Relaxed structures: Fm-3m Au(100) on C2/m CuAl(001)

3 cells of Au(100) on 1 of CuAl(001), with [001] along [010]; the film is strained by −1.2% and −3.3% in the plane and +3.5% along its normal. The learned potential PET-MAD placed the film on the substrate, for up to three pairs of terminations. DFT then relaxed up to 6 Å on each side of the interface, with the rest of the substrate held and the rest of the film rigid, and the same atoms of each slab alone.

The interface (Al15Au18Cu15), relaxed in r2SCAN+rVV10:
48
Lattice="4.0622 0 0 2.0311 5.966 0 0 0 40.96" pbc="T T F"
Cu 4.061 2.421 6.577
Cu 2.027 4.031 6.625
Al 4.059 0.181 7.703
Al 2.029 2.011 7.776
Al 4.056 4.26 8.113
Cu 2.03 0.346 9.443
Cu 4.06 1.959 9.441
Al 2.03 2.704 10.717
Cu 4.059 4.131 10.706
Al 2.031 5.558 10.664
Cu 2.031 0.349 11.971
Cu 4.062 1.987 12.038
Al 4.062 4.069 13.282
Al 4.062 0.113 13.498
Al 2.031 2.123 13.713
Cu 2.031 4.204 14.957
Cu 4.062 5.842 15.025
Al 4.062 0.62 16.329
Cu 2.031 2.064 16.303
Al 4.062 3.508 16.277
Cu 2.032 4.234 17.599
Cu 4.059 5.875 17.633
Al 2.03 1.975 18.877
Al 4.062 4.022 19.11
Al 4.06 0.045 19.313
Cu 4.063 2.108 20.537
Cu 2.03 3.789 20.553
Cu 2.03 5.926 21.844
Al 2.033 1.668 21.922
Al 4.061 4.209 21.976
Au 4.061 1.997 23.619
Au 2.033 3.932 23.677
Au 4.062 5.949 23.829
Au 2.03 1.99 25.894
Au 4.061 3.942 25.912
Au 2.03 5.956 25.909
Au 4.063 1.972 28.048
Au 2.029 3.962 28.048
Au 4.061 5.954 28.016
Au 2.029 1.973 30.173
Au 4.06 3.961 30.173
Au 2.029 5.95 30.173
Au 4.053 1.967 32.315
Au 2.022 3.956 32.315
Au 4.053 5.945 32.315
Au 2.023 1.968 34.447
Au 4.054 3.956 34.447
Au 6.085 5.945 34.447

The strained slab of Fm-3m Au(100) alone (Au18), relaxed in r2SCAN+rVV10:
18
Lattice="4.0622 0 0 2.0311 5.966 0 0 0 24" pbc="T T F"
Au 4.053 1.972 6.698
Au 2.022 3.961 6.698
Au 4.053 5.95 6.698
Au 2.022 1.973 8.796
Au 4.053 3.961 8.796
Au 6.084 5.95 8.796
Au 4.053 1.973 10.926
Au 2.022 3.962 10.926
Au 4.053 5.95 10.926
Au 2.025 1.973 13.062
Au 4.056 3.962 13.062
Au 6.087 5.951 13.062
Au 4.049 1.968 15.204
Au 2.018 3.957 15.204
Au 4.049 5.946 15.204
Au 2.019 1.968 17.336
Au 4.05 3.957 17.336
Au 6.081 5.946 17.336

The interface (Al15Au18Cu15), relaxed in r2SCAN+rVV10:
48
Lattice="4.0622 0 0 2.0311 5.966 0 0 0 40.96" pbc="T T F"
Cu 4.055 0.29 6.689
Al 2.024 1.685 6.683
Al 4.056 4.882 6.828
Cu 4.058 2.494 7.833
Cu 2.026 4.038 7.879
Al 4.062 0.186 9.175
Al 2.03 2.207 9.42
Al 4.058 4.18 9.666
Cu 2.03 0.324 10.881
Cu 4.061 1.933 10.914
Al 2.031 2.684 12.222
Cu 4.062 4.128 12.196
Al 2.031 5.571 12.17
Cu 2.031 0.349 13.474
Cu 4.062 1.987 13.541
Al 4.062 4.069 14.785
Al 4.062 0.113 15.001
Al 2.031 2.123 15.216
Cu 2.031 4.204 16.46
Cu 4.062 5.842 16.528
Al 4.062 0.615 17.836
Cu 2.03 2.058 17.789
Al 4.063 3.504 17.778
Cu 2.033 4.21 19.11
Cu 4.064 5.864 19.112
Al 2.041 1.956 20.39
Al 4.062 4.06 20.652
Al 4.064 0.056 20.788
Cu 4.069 2.095 21.974
Cu 2.031 3.824 21.974
Au 2.038 5.952 23.512
Au 2.038 1.9 23.72
Au 4.066 4.046 23.673
Au 4.074 1.951 25.772
Au 2.038 3.973 25.771
Au 4.071 5.938 25.819
Au 2.043 1.968 27.913
Au 4.074 3.944 27.917
Au 2.043 5.939 27.95
Au 4.074 1.961 30.064
Au 2.043 3.949 30.064
Au 4.074 5.938 30.064
Au 2.037 1.956 32.206
Au 4.068 3.944 32.206
Au 2.037 5.933 32.206
Au 4.069 1.956 34.337
Au 2.038 3.944 34.337
Au 4.069 5.933 34.337

The interface (Al15Au18Cu15), relaxed in r2SCAN+rVV10:
48
Lattice="4.0622 0 0 2.0311 5.966 0 0 0 40.96" pbc="T T F"
Al 4.059 0.045 6.677
Al 2.025 2.29 6.686
Al 4.056 4.137 7.042
Cu 2.03 0.354 8.242
Cu 4.059 1.963 8.278
Al 2.029 2.708 9.588
Cu 4.058 4.15 9.618
Al 2.029 5.584 9.552
Cu 2.029 0.366 10.877
Cu 4.06 1.979 10.901
Al 4.062 4.069 12.148
Al 4.062 0.113 12.364
Al 2.031 2.123 12.579
Cu 2.031 4.204 13.823
Cu 4.062 5.842 13.891
Al 4.062 3.508 15.143
Al 4.062 0.62 15.195
Cu 2.031 2.064 15.169
Cu 2.031 4.252 16.447
Cu 4.062 5.889 16.514
Al 2.029 1.994 17.748
Al 4.063 4.015 17.969
Al 4.062 0.053 18.173
Cu 4.062 2.131 19.421
Cu 2.032 3.765 19.455
Cu 2.033 5.934 20.717
Al 2.034 1.39 20.776
Al 4.063 4.527 20.82
Cu 4.065 2.154 21.938
Cu 2.032 3.745 21.967
Au 2.033 5.93 23.496
Au 2.034 1.849 23.675
Au 4.062 4.032 23.679
Au 4.069 1.933 25.761
Au 2.033 3.946 25.762
Au 4.066 5.921 25.796
Au 2.038 1.947 27.895
Au 4.068 3.929 27.901
Au 2.038 5.919 27.932
Au 4.069 1.942 30.044
Au 2.038 3.931 30.044
Au 4.069 5.919 30.044
Au 2.032 1.937 32.186
Au 4.063 3.926 32.186
Au 2.032 5.914 32.186
Au 4.064 1.937 34.318
Au 2.033 3.926 34.318
Au 4.064 5.914 34.318
